Relaxed structures from a DFT study of Ge on In's site in free-standing monolayer InSe

They can include metastable forms and reference structures, such as a clean host or a free molecule. Learned potentials proposed many of the starting structures, and made any amorphous part.

A slab (GeIn71Se72, charge +2, net moment 1 μB), relaxed in r2SCAN+rVV10:
144
Lattice="24.0428 0 0 -12.0214 20.8217 0 0 0 21" pbc="T T F"
Se 4.029 2.324 7.786
Se 20.011 2.324 7.787
Se -2.009 5.793 7.822
Se 2.009 5.794 7.82
Se -8.008 16.185 7.822
Se 8.005 16.185 7.821
Se 12.021 16.165 7.784
Se -5.997 19.661 7.818
Se 5.997 19.659 7.821
Se -0.001 2.314 7.89
Se 8.016 2.305 7.861
Se 12.022 2.302 7.875
Se 16.027 2.305 7.862
Se 6.008 5.787 7.859
Se 10.012 5.778 7.913
Se 14.034 5.779 7.912
Se 18.036 5.787 7.86
Se -4.017 9.249 7.862
Se -0.001 9.247 7.875
Se 4.016 9.25 7.86
Se 8.008 9.258 7.873
Se 12.023 9.263 7.909
Se 16.035 9.258 7.869
Se -6.019 12.718 7.862
Se -2.012 12.719 7.912
Se 2.012 12.719 7.908
Se 6.019 12.72 7.861
Se 10.013 12.724 7.86
Se 14.031 12.724 7.858
Se -4.012 16.196 7.875
Se 0 16.204 7.905
Se 4.01 16.196 7.869
Se -10.017 19.662 7.897
Se -2.002 19.671 7.859
Se 2.003 19.671 7.858
Se 10.017 19.662 7.895
In -0.001 0 9.077
In 4.054 0.031 9.077
In 19.988 0.03 9.078
In 10.016 3.444 9.146
In 14.027 3.445 9.146
In 2.055 3.491 9.076
In 6.012 3.469 9.118
In 18.03 3.471 9.12
In 21.986 3.49 9.077
In -4.003 6.939 9.136
In 0 6.919 9.116
In 4.003 6.939 9.134
In 12.023 6.942 9.147
In 7.993 6.95 9.145
In 16.052 6.952 9.147
In -2.016 10.383 9.143
In 2.015 10.385 9.142
In 10 10.424 9.146
In 14.046 10.424 9.147
In -8.014 13.885 9.135
In -4.037 13.884 9.143
In 0.002 13.883 9.143
In 4.035 13.886 9.142
In 8.014 13.886 9.135
In 12.023 13.877 9.12
In 10.025 17.291 9.077
In 14.016 17.291 9.08
In -6.029 17.36 9.116
In -2.019 17.372 9.143
In 2.02 17.371 9.143
In 6.024 17.358 9.117
In -4.01 20.813 9.135
In 4.009 20.813 9.135
In -6.009 10.412 9.153
In 6.007 10.414 9.151
In 0.001 20.811 9.152
Ge -0.001 0 11.793
In 4.035 0.056 11.851
In 20.01 0.054 11.852
In 10.014 3.442 11.935
In 14.029 3.443 11.935
In 2.065 3.459 11.851
In 6.013 3.471 11.911
In 18.03 3.471 11.913
In 21.976 3.459 11.851
In -3.993 6.921 11.925
In 0 6.905 11.902
In 3.993 6.921 11.924
In 12.023 6.942 11.941
In 7.99 6.951 11.934
In 16.055 6.952 11.935
In -6.007 10.412 11.938
In -2.015 10.378 11.932
In 2.014 10.38 11.931
In 6.006 10.415 11.936
In 9.999 10.427 11.934
In 14.048 10.428 11.934
In -8.024 13.901 11.924
In -4.041 13.887 11.932
In 0.002 13.883 11.94
In 4.038 13.889 11.931
In 8.024 13.903 11.925
In 12.023 13.878 11.913
In 10.055 17.298 11.851
In 13.986 17.299 11.853
In -6.041 17.366 11.901
In -2.023 17.374 11.932
In 2.025 17.373 11.931
In 6.037 17.364 11.903
In -4.029 20.813 11.925
In 0.002 20.809 11.937
In 4.03 20.814 11.925
Se 0 2.121 12.967
Se -10.182 19.76 12.966
Se 10.184 19.758 12.967
Se 4.004 2.31 13.201
Se 7.997 2.304 13.199
Se 12.021 2.303 13.21
Se 16.045 2.304 13.2
Se 20.038 2.309 13.201
Se -1.982 5.722 13.188
Se 1.982 5.722 13.189
Se 5.998 5.772 13.2
Se 10.007 5.777 13.169
Se 14.038 5.777 13.171
Se 18.046 5.772 13.203
Se -4.009 9.23 13.213
Se 0 9.217 13.182
Se 4.008 9.231 13.212
Se 8.009 9.258 13.211
Se 12.023 9.268 13.174
Se 16.034 9.257 13.216
Se -6.032 12.734 13.213
Se -2.017 12.716 13.165
Se 2.017 12.716 13.168
Se 6.031 12.736 13.212
Se 10.021 12.741 13.202
Se 14.023 12.741 13.204
Se -8.055 16.242 13.19
Se -4.038 16.211 13.182
Se 0 16.209 13.172
Se 4.037 16.21 13.187
Se 8.054 16.243 13.19
Se 12.02 16.197 13.202
Se -6.073 19.672 13.192
Se -2.022 19.674 13.215
Se 2.024 19.673 13.215
Se 6.073 19.671 13.19

A slab (GeIn71Se72, charge +1), relaxed in r2SCAN+rVV10:
144
Lattice="24.0428 0 0 -12.0214 20.8217 0 0 0 21" pbc="T T F"
Se 4.033 2.328 7.792
Se 20.011 2.329 7.79
Se -2.007 5.802 7.828
Se 2.009 5.804 7.826
Se -8.002 16.185 7.83
Se 8 16.183 7.826
Se 12.023 16.165 7.791
Se -5.991 19.661 7.826
Se 5.995 19.659 7.827
Se 0.001 2.319 7.904
Se 8.026 2.314 7.861
Se 12.023 2.313 7.867
Se 16.02 2.313 7.862
Se 6.016 5.794 7.862
Se 10.021 5.786 7.868
Se 14.025 5.785 7.868
Se 18.029 5.794 7.862
Se -4.008 9.26 7.866
Se 0.001 9.261 7.857
Se 4.01 9.26 7.865
Se 8.014 9.256 7.867
Se 12.023 9.253 7.868
Se 16.031 9.256 7.867
Se -6.007 12.722 7.865
Se -2.002 12.726 7.862
Se 2.003 12.726 7.862
Se 6.009 12.722 7.865
Se 10.013 12.717 7.862
Se 14.032 12.717 7.861
Se -4.002 16.193 7.857
Se 0.001 16.194 7.862
Se 4.002 16.192 7.856
Se -10.014 19.665 7.9
Se -1.997 19.665 7.865
Se 2 19.665 7.865
Se 10.017 19.665 7.907
In 0.003 0.003 9.084
In 4.06 0.033 9.08
In 8.023 -0.001 9.132
In 12.023 0.003 9.146
In 16.022 -0.002 9.133
In 19.983 0.036 9.081
In 2.062 3.502 9.081
In 6.024 3.478 9.119
In 10.026 3.475 9.144
In 14.019 3.475 9.145
In 18.021 3.478 9.12
In 21.982 3.499 9.082
In -4.008 6.949 9.134
In 0.001 6.947 9.115
In 4.011 6.949 9.133
In 8.022 6.945 9.144
In 12.023 6.941 9.147
In 16.023 6.946 9.145
In -6.011 10.411 9.147
In -2.002 10.416 9.139
In 2.004 10.416 9.139
In 6.014 10.411 9.147
In 10.019 10.404 9.145
In 14.027 10.404 9.145
In -8.008 13.876 9.133
In -4.003 13.88 9.139
In 0.001 13.882 9.141
In 4.004 13.88 9.139
In 8.01 13.876 9.133
In 12.023 13.867 9.121
In -2 17.35 9.138
In 2.001 17.349 9.139
In 6.006 17.348 9.116
In 10.021 17.288 9.079
In 14.019 17.291 9.082
In -6.006 17.351 9.115
Ge 0.006 0 11.798
In 8.005 0 11.921
In 12.024 0.001 11.933
In 16.042 -0.001 11.922
In 4.043 0.061 11.852
In 20.007 0.062 11.853
In 2.071 3.469 11.853
In 6.026 3.48 11.91
In 10.025 3.472 11.93
In 14.021 3.473 11.93
In 18.021 3.479 11.911
In 21.975 3.465 11.854
In -3.998 6.932 11.923
In 0.001 6.932 11.9
In 4.002 6.932 11.922
In 8.02 6.946 11.93
In 12.023 6.941 11.934
In 16.026 6.946 11.93
In -6.01 10.412 11.933
In -2.001 10.411 11.924
In 2.003 10.41 11.924
In 6.013 10.412 11.933
In 10.018 10.407 11.93
In 14.028 10.406 11.93
In -8.018 13.893 11.922
In -4.006 13.883 11.924
In 0.001 13.882 11.926
In 4.008 13.883 11.924
In 8.02 13.893 11.923
In 12.024 13.867 11.912
In 10.054 17.295 11.851
In 13.987 17.3 11.854
In -6.017 17.357 11.899
In -2.004 17.351 11.923
In 2.006 17.351 11.924
In 6.019 17.356 11.9
Se 0.002 2.126 12.969
Se -10.176 19.762 12.972
Se 10.183 19.759 12.965
Se 4.011 2.316 13.199
Se 8.009 2.312 13.195
Se 12.023 2.313 13.21
Se 16.037 2.311 13.195
Se 20.035 2.316 13.202
Se -1.98 5.734 13.181
Se 1.983 5.735 13.182
Se 6.007 5.781 13.195
Se 10.017 5.783 13.208
Se 14.029 5.783 13.208
Se 18.039 5.78 13.195
Se -4 9.242 13.2
Se 0.001 9.233 13.191
Se 4.002 9.243 13.199
Se 8.014 9.256 13.21
Se 12.023 9.257 13.208
Se 16.031 9.256 13.21
Se -6.017 12.737 13.2
Se -2.005 12.724 13.202
Se 2.006 12.724 13.201
Se 6.019 12.737 13.199
Se 10.02 12.732 13.195
Se 14.025 12.732 13.196
Se -8.046 16.241 13.179
Se -4.025 16.206 13.19
Se 0.001 16.198 13.201
Se 4.026 16.206 13.191
Se 8.047 16.24 13.182
Se 12.022 16.193 13.2
Se -6.063 19.671 13.182
Se -2.016 19.666 13.199
Se 2.02 19.666 13.2
Se 6.067 19.671 13.181

A slab (GeIn71Se72, net moment 1 μB), relaxed in r2SCAN+rVV10:
144
Lattice="24.0428 0 0 -12.0214 20.8217 0 0 0 21" pbc="T T F"
Se 9.958 19.633 7.743
Se 7.995 16.17 7.848
Se 12.033 16.18 7.844
Se 0 2.282 7.938
Se 4.002 2.317 7.915
Se 8.009 2.313 7.918
Se 12.015 2.314 7.909
Se 16.021 2.317 7.891
Se 20.035 2.334 7.866
Se -2 5.783 7.904
Se 1.999 5.768 7.926
Se 6.006 5.78 7.92
Se 10.013 5.781 7.912
Se 14.022 5.784 7.903
Se 18.032 5.79 7.897
Se 0.001 9.248 7.912
Se 4.003 9.244 7.914
Se 8.009 9.247 7.907
Se 12.02 9.249 7.9
Se -4.003 9.253 7.904
Se 16.031 9.253 7.899
Se -6.004 12.719 7.898
Se -2.001 12.722 7.904
Se 2 12.718 7.901
Se 6.005 12.711 7.895
Se 10.015 12.713 7.883
Se 14.032 12.716 7.886
Se -8.001 16.185 7.879
Se -4.004 16.194 7.901
Se -0.004 16.193 7.9
Se 3.994 16.187 7.879
Se -10.01 19.665 7.879
Se -6.013 19.668 7.907
Se -2.008 19.667 7.911
Se 1.993 19.667 7.898
Se 5.983 19.663 7.856
In 12.021 13.879 9.144
In -10.016 17.348 9.126
In 6.007 17.349 9.131
In 10.009 17.359 9.067
In 8.019 20.81 9.079
In 12.018 0 9.184
In 16.025 0.001 9.163
In 1.994 3.452 9.2
In 6.005 3.467 9.195
In 10.014 3.469 9.19
In 14.023 3.471 9.177
In 18.031 3.47 9.159
In 22.038 3.463 9.168
In -4.005 6.939 9.178
In -0.003 6.937 9.19
In 4 6.933 9.196
In 8.011 6.938 9.19
In 12.02 6.939 9.181
In 16.028 6.941 9.176
In -6.009 10.409 9.176
In -2.002 10.41 9.182
In 2.003 10.409 9.185
In 6.007 10.405 9.183
In 10.016 10.408 9.172
In 14.026 10.408 9.17
In -8.011 13.878 9.165
In -4.005 13.88 9.176
In 0.001 13.881 9.177
In 4.006 13.88 9.167
In 8.012 13.876 9.156
In -6.011 17.348 9.17
In -2.003 17.351 9.18
In 2.003 17.351 9.168
In 11.948 20.728 9.17
In -8.027 20.818 9.172
In -4.012 20.819 9.19
In 10.066 17.38 11.85
In 16.058 0.004 11.949
In 20.083 0.031 11.863
In 18.031 3.474 11.944
In 8.032 13.907 11.942
In 12.023 13.879 11.929
In 14.016 17.343 11.908
In 6.032 17.363 11.914
In 3.996 0.006 11.957
In 8.009 -0.002 11.976
In 12.031 0 11.97
Ge 0.077 0.07 11.999
In 1.997 3.468 11.985
In 6.006 3.469 11.981
In 10.016 3.469 11.975
In 14.026 3.47 11.962
In 22.03 3.478 11.95
In -4.004 6.945 11.964
In -0.002 6.943 11.975
In 4.004 6.942 11.982
In 8.012 6.941 11.975
In 12.02 6.941 11.966
In 16.028 6.942 11.96
In -6.01 10.414 11.961
In -2.001 10.415 11.967
In 2.007 10.417 11.97
In 6.016 10.422 11.968
In 10.018 10.413 11.957
In 14.025 10.412 11.955
In -8.013 13.887 11.951
In -4.005 13.885 11.962
In 0.006 13.886 11.963
In 4.017 13.892 11.952
In -6.015 17.351 11.955
In -1.999 17.353 11.965
In 2.017 17.356 11.953
Se 10.166 19.748 13.085
Se 12.025 2.314 13.244
Se 16.036 2.314 13.228
Se 20.034 2.299 13.208
Se -2.006 5.781 13.245
Se 10.019 5.785 13.247
Se 14.027 5.784 13.238
Se 18.033 5.78 13.231
Se -4.008 9.258 13.24
Se 0.002 9.26 13.246
Se 4.013 9.264 13.247
Se 8.018 9.26 13.242
Se 12.022 9.259 13.234
Se 16.028 9.257 13.235
Se -6.013 12.731 13.233
Se -2 12.732 13.239
Se 2.016 12.737 13.236
Se 6.03 12.75 13.225
Se 10.024 12.734 13.219
Se 14.021 12.732 13.22
Se -8.03 16.207 13.22
Se -4.01 16.2 13.235
Se 0.013 16.202 13.234
Se 4.037 16.213 13.215
Se 12.012 16.204 13.187
Se 8.065 16.251 13.176
Se -10.072 19.664 13.195
Se -6.032 19.663 13.238
Se -1.999 19.665 13.243
Se 2.031 19.669 13.228
Se 6.083 19.679 13.181
Se -0.025 2.306 13.254
Se 4 2.305 13.256
Se 8.012 2.312 13.252
Se 1.997 5.782 13.257
Se 6.01 5.784 13.254

A slab (GeIn71Se72, net moment 1 μB), relaxed in r2SCAN+rVV10:
144
Lattice="24.0428 0 0 -12.0214 20.8217 0 0 0 21" pbc="T T F"
Se -0.012 2.377 7.724
Se -9.966 19.622 7.717
Se 4.021 2.322 7.773
Se 8.03 2.314 7.828
Se -2.013 5.801 7.829
Se 2.015 5.822 7.798
Se 6.019 5.797 7.828
Se 0.001 9.27 7.84
Se 4.017 9.274 7.848
Se -8.004 16.177 7.828
Se -3.992 16.187 7.839
Se -5.971 19.656 7.797
Se -1.981 19.664 7.848
Se 12.032 2.312 7.859
Se 16.032 2.309 7.872
Se 20.022 2.295 7.86
Se 10.026 5.788 7.852
Se 14.029 5.783 7.867
Se 18.031 5.781 7.865
Se -4.01 9.257 7.86
Se 8.019 9.263 7.858
Se 12.023 9.257 7.866
Se 16.029 9.254 7.868
Se -6.009 12.719 7.86
Se -1.998 12.727 7.855
Se 2.013 12.735 7.861
Se 6.022 12.742 7.872
Se 10.016 12.729 7.871
Se 14.023 12.724 7.863
Se 0.015 16.197 7.861
Se 4.024 16.204 7.88
Se 8.036 16.222 7.899
Se 11.999 16.192 7.858
Se 2.025 19.666 7.873
Se 6.047 19.671 7.901
Se 10.095 19.709 7.958
In 1.998 3.482 9.016
In -8.007 20.81 9.015
In 8.026 0 9.104
In 12.035 0 9.136
In 0.175 0.098 9.111
In -1.994 3.472 9.068
In 6.012 3.471 9.079
In 10.022 3.471 9.122
In 14.028 3.469 9.143
In 18.035 3.469 9.142
In -4.005 6.943 9.132
In 0.005 6.947 9.093
In 8.017 6.944 9.121
In 12.024 6.942 9.138
In 16.031 6.94 9.142
In 4.013 6.951 9.104
In -6.01 10.411 9.142
In -2.001 10.414 9.128
In 2.007 10.417 9.124
In 6.017 10.422 9.136
In 10.019 10.414 9.142
In 14.026 10.412 9.142
In -8.012 13.881 9.131
In -4.003 13.882 9.127
In 0.004 13.883 9.134
In 4.013 13.888 9.147
In 12.022 13.883 9.14
In -10.011 17.36 9.065
In -6.003 17.352 9.092
In -1.997 17.351 9.124
In 2.012 17.353 9.147
In 16.048 0 9.155
In 20.072 0.007 9.183
In 8.023 13.897 9.154
In 6.021 17.357 9.17
In 10.042 17.378 9.181
In 3.97 0.018 11.796
In 2.002 3.43 11.797
In 13.985 17.364 11.85
In 7.99 -0.001 11.89
In 12.011 -0.002 11.921
In 22.029 3.432 11.853
In 6.009 3.469 11.864
In 10.014 3.468 11.907
In 14.023 3.469 11.928
In 18.03 3.467 11.927
In -3.999 6.924 11.918
In 0.003 6.925 11.877
In 3.994 6.92 11.89
In 8.011 6.938 11.906
In 12.021 6.94 11.923
In 16.03 6.94 11.927
In -6.011 10.411 11.927
In -2.003 10.405 11.912
In 1.999 10.402 11.909
In 6.004 10.402 11.921
In 10.016 10.41 11.927
In 14.026 10.412 11.927
In -8.026 13.897 11.917
In -4.012 13.884 11.912
In -0.005 13.878 11.919
In 4.002 13.877 11.932
In 8.01 13.88 11.94
In 12.018 13.88 11.925
In 1.997 17.349 11.932
In -6.023 17.362 11.876
In -2.014 17.352 11.909
In 4.005 20.818 11.941
Ge 11.93 20.771 11.923
In 6.005 17.348 11.954
In 10.009 17.358 11.967
In 8.017 20.81 11.969
Se 0.013 2.174 13.054
Se 3.99 2.303 13.11
Se 1.988 5.723 13.134
Se -10.136 19.748 13.052
Se -6.072 19.681 13.133
Se 7.996 2.313 13.163
Se 12.011 2.314 13.194
Se 16.027 2.316 13.208
Se 20.048 2.326 13.2
Se -1.979 5.734 13.155
Se 6.002 5.768 13.163
Se 10.011 5.78 13.187
Se 14.024 5.784 13.201
Se 18.037 5.782 13.2
Se -4.001 9.242 13.191
Se -0.002 9.228 13.175
Se 3.996 9.229 13.179
Se 8.01 9.245 13.193
Se 12.021 9.253 13.2
Se 16.029 9.254 13.203
Se -6.019 12.737 13.19
Se -2.012 12.72 13.189
Se 1.994 12.711 13.194
Se 6.004 12.712 13.205
Se 10.019 12.722 13.207
Se 14.026 12.729 13.199
Se -8.047 16.242 13.152
Se -4.031 16.206 13.175
Se -0.016 16.193 13.194
Se 3.994 16.187 13.216
Se 8.008 16.188 13.231
Se 12.039 16.199 13.197
Se -2.031 19.668 13.179
Se 1.99 19.665 13.205
Se 6.003 19.663 13.231
Se 10.007 19.656 13.283

A slab (GeIn71Se72, charge +1), relaxed in HSE06:
144
Lattice="24.2335 0 0 -12.1167 20.9868 0 0 0 21" pbc="T T F"
Se 4.065 2.347 7.805
Se 20.168 2.347 7.803
Se -2.024 5.847 7.841
Se 2.024 5.847 7.842
Se -8.066 16.312 7.844
Se 8.064 16.31 7.841
Se 12.117 16.292 7.805
Se -6.041 19.816 7.842
Se 6.041 19.815 7.841
Se 0 2.337 7.908
Se 8.088 2.331 7.876
Se 12.117 2.331 7.881
Se 16.146 2.331 7.876
Se 6.063 5.839 7.876
Se 10.099 5.831 7.883
Se 14.135 5.831 7.883
Se 18.171 5.839 7.876
Se -4.041 9.332 7.882
Se 0 9.333 7.872
Se 4.041 9.331 7.881
Se 8.077 9.328 7.881
Se 12.117 9.326 7.883
Se 16.157 9.328 7.882
Se -6.056 12.822 7.883
Se -2.019 12.826 7.879
Se 2.018 12.826 7.878
Se 6.056 12.822 7.881
Se 10.092 12.817 7.876
Se 14.142 12.817 7.877
Se -4.035 16.32 7.874
Se 0 16.322 7.879
Se 4.034 16.32 7.872
Se -10.094 19.819 7.908
Se -2.015 19.82 7.882
Se 2.015 19.82 7.881
Se 10.094 19.819 7.91
In 0 0.002 9.057
In 4.089 0.034 9.069
In 8.085 -0.001 9.126
In 12.117 0.003 9.14
In 16.148 -0.001 9.126
In 20.143 0.035 9.07
In 2.075 3.525 9.07
In 6.072 3.506 9.112
In 10.105 3.502 9.137
In 14.129 3.502 9.137
In 18.162 3.506 9.113
In 22.158 3.525 9.069
In -4.042 7.002 9.127
In 0 7.001 9.108
In 4.042 7.002 9.127
In 8.085 7 9.137
In 12.117 6.996 9.14
In 16.149 7 9.138
In -2.019 10.497 9.134
In 2.019 10.497 9.133
In 6.061 10.492 9.14
In 10.097 10.485 9.137
In 14.137 10.485 9.138
In 18.173 10.492 9.142
In -8.074 13.985 9.128
In -4.035 13.99 9.134
In 0 13.991 9.136
In 4.035 13.989 9.133
In 8.074 13.985 9.127
In 12.117 13.975 9.114
In 10.102 17.427 9.069
In 14.13 17.429 9.072
In -6.054 17.487 9.109
In -2.017 17.487 9.134
In 2.016 17.487 9.133
In 6.053 17.486 9.109
Ge 0 0.001 11.783
In 8.066 0 11.93
In 12.117 0.001 11.941
In 16.168 0 11.929
In 4.069 0.061 11.856
In 20.169 0.061 11.856
In 2.085 3.49 11.857
In 6.073 3.506 11.917
In 10.103 3.499 11.937
In 14.131 3.499 11.937
In 18.162 3.505 11.918
In 22.15 3.489 11.856
In -4.031 6.985 11.93
In 0 6.984 11.907
In 4.033 6.985 11.93
In 8.083 7 11.937
In 12.117 6.995 11.941
In 16.152 6.999 11.938
In -6.059 10.493 11.942
In -2.017 10.492 11.933
In 2.018 10.492 11.933
In 6.06 10.493 11.941
In 10.096 10.488 11.937
In 14.138 10.488 11.938
In -8.084 14.002 11.931
In -4.039 13.993 11.934
In 0 13.991 11.936
In 4.04 13.993 11.932
In 8.084 14.002 11.93
In 12.117 13.975 11.919
In 10.137 17.435 11.856
In 14.097 17.436 11.859
In -6.067 17.495 11.908
In -2.021 17.488 11.933
In 2.022 17.488 11.932
In 6.068 17.494 11.907
Se 0.001 2.132 12.95
Se -10.27 19.923 12.948
Se 10.271 19.921 12.947
Se 4.042 2.333 13.183
Se 8.072 2.33 13.181
Se 12.117 2.331 13.196
Se 16.163 2.33 13.181
Se 20.194 2.332 13.183
Se -1.997 5.775 13.164
Se 1.998 5.776 13.165
Se 6.054 5.825 13.181
Se 10.096 5.828 13.194
Se 14.139 5.828 13.194
Se 18.181 5.824 13.181
Se -4.032 9.314 13.186
Se 0 9.303 13.177
Se 4.033 9.314 13.185
Se 8.077 9.328 13.196
Se 12.117 9.33 13.194
Se 16.157 9.328 13.197
Se -6.067 12.837 13.187
Se -2.021 12.824 13.189
Se 2.022 12.824 13.188
Se 6.067 12.837 13.185
Se 10.099 12.832 13.181
Se 14.135 12.832 13.183
Se -4.059 16.335 13.178
Se 0 16.326 13.188
Se 4.059 16.335 13.177
Se 12.116 16.321 13.184
Se -8.113 16.369 13.166
Se 8.114 16.369 13.165
Se -6.115 19.829 13.166
Se -2.034 19.822 13.185
Se 2.035 19.822 13.185
Se 6.116 19.829 13.164

A slab (GeIn71Se72, net moment 1 μB), relaxed in HSE06:
144
Lattice="24.2335 0 0 -12.1167 20.9868 0 0 0 21" pbc="T T F"
Se 4.052 2.339 7.83
Se -0.002 2.372 7.806
Se 2.026 5.85 7.85
Se -10.064 19.799 7.807
Se -6.037 19.816 7.849
Se 8.087 2.332 7.866
Se 12.122 2.332 7.877
Se 16.157 2.331 7.881
Se 20.187 2.326 7.866
Se -2.024 5.842 7.862
Se 6.063 5.838 7.866
Se 10.102 5.832 7.875
Se 14.138 5.83 7.88
Se 18.175 5.831 7.88
Se -4.041 9.33 7.881
Se 0 9.335 7.87
Se 4.042 9.336 7.873
Se 8.08 9.332 7.877
Se 12.118 9.329 7.881
Se 16.156 9.328 7.883
Se -6.058 12.822 7.881
Se -2.019 12.826 7.877
Se 2.021 12.829 7.878
Se 6.061 12.83 7.88
Se 10.096 12.827 7.881
Se 14.137 12.825 7.88
Se -8.069 16.313 7.862
Se -4.033 16.319 7.871
Se 0.004 16.323 7.878
Se 4.043 16.325 7.883
Se 8.083 16.33 7.883
Se 12.108 16.32 7.866
Se -2.01 19.82 7.873
Se 2.025 19.821 7.88
Se 6.067 19.821 7.883
Se 10.123 19.835 7.92
In 0.077 0.044 9.127
In 4.045 -0.001 9.067
In 8.085 0 9.121
In 12.121 0 9.132
In 16.161 -0.002 9.135
In 20.2 0.004 9.137
In -2.015 3.5 9.087
In 2.021 3.503 9.067
In 6.062 3.5 9.107
In 10.101 3.499 9.126
In 14.138 3.498 9.133
In 18.177 3.497 9.129
In -4.038 6.997 9.132
In 0.003 6.999 9.113
In 4.042 7.001 9.121
In 8.081 6.998 9.126
In 12.119 6.997 9.133
In 16.156 6.996 9.135
In -6.058 10.494 9.138
In -2.019 10.495 9.131
In 2.02 10.496 9.128
In 6.061 10.497 9.132
In 10.098 10.495 9.134
In 14.137 10.494 9.136
In -8.076 13.991 9.132
In -4.038 13.991 9.131
In 0.001 13.992 9.131
In 4.04 13.993 9.134
In 8.079 13.997 9.135
In 12.117 13.993 9.13
In -10.093 17.491 9.088
In -6.054 17.49 9.114
In -2.017 17.489 9.128
In 2.021 17.489 9.134
In 6.062 17.491 9.137
In 10.104 17.492 9.138
In 4.03 0.021 11.863
In 8.068 -0.001 11.921
In 12.112 -0.001 11.931
In 2.033 3.479 11.863
In 6.062 3.5 11.907
In 10.098 3.498 11.926
In 14.136 3.497 11.933
In 18.176 3.496 11.929
In 22.208 3.472 11.885
In -4.032 6.984 11.933
In 0.003 6.984 11.912
In 4.033 6.987 11.921
In 8.079 6.996 11.926
In 12.118 6.996 11.933
In 16.157 6.995 11.935
In -6.058 10.494 11.938
In -2.019 10.489 11.93
In 2.017 10.488 11.927
In 6.055 10.489 11.931
In 10.097 10.494 11.933
In 14.137 10.495 11.935
In -8.084 14.003 11.933
In -4.042 13.993 11.93
In -0.003 13.989 11.931
In 4.036 13.988 11.933
In 8.073 13.991 11.936
In 12.115 13.992 11.929
In -6.067 17.497 11.913
In -2.025 17.489 11.927
In 2.015 17.488 11.933
In 6.056 17.488 11.937
In 10.091 17.482 11.936
In 14.112 17.496 11.886
In 4.036 20.983 11.935
In 8.068 20.985 11.935
Ge 12.071 20.961 11.979
Se 0.016 2.239 13.088
Se 4.035 2.33 13.149
Se -10.169 19.881 13.087
Se 8.073 2.333 13.171
Se 12.115 2.332 13.184
Se 16.158 2.331 13.185
Se 20.203 2.333 13.18
Se -2.004 5.794 13.163
Se 2.013 5.796 13.157
Se 6.057 5.824 13.171
Se 10.096 5.829 13.182
Se 14.137 5.829 13.187
Se 18.178 5.826 13.186
Se -4.035 9.32 13.185
Se -0.001 9.312 13.176
Se 4.034 9.317 13.18
Se 8.077 9.326 13.184
Se 12.117 9.328 13.187
Se 16.155 9.327 13.189
Se -6.063 12.832 13.185
Se -2.023 12.823 13.183
Se 2.015 12.82 13.184
Se 6.054 12.82 13.187
Se 10.098 12.827 13.185
Se 14.134 12.829 13.186
Se -4.052 16.33 13.176
Se -0.007 16.322 13.183
Se 4.035 16.321 13.187
Se 8.074 16.322 13.194
Se 12.122 16.33 13.181
Se -8.101 16.354 13.164
Se -6.09 19.832 13.157
Se -2.031 19.822 13.179
Se 2.013 19.82 13.186
Se 6.056 19.819 13.194
Se 10.094 19.82 13.192
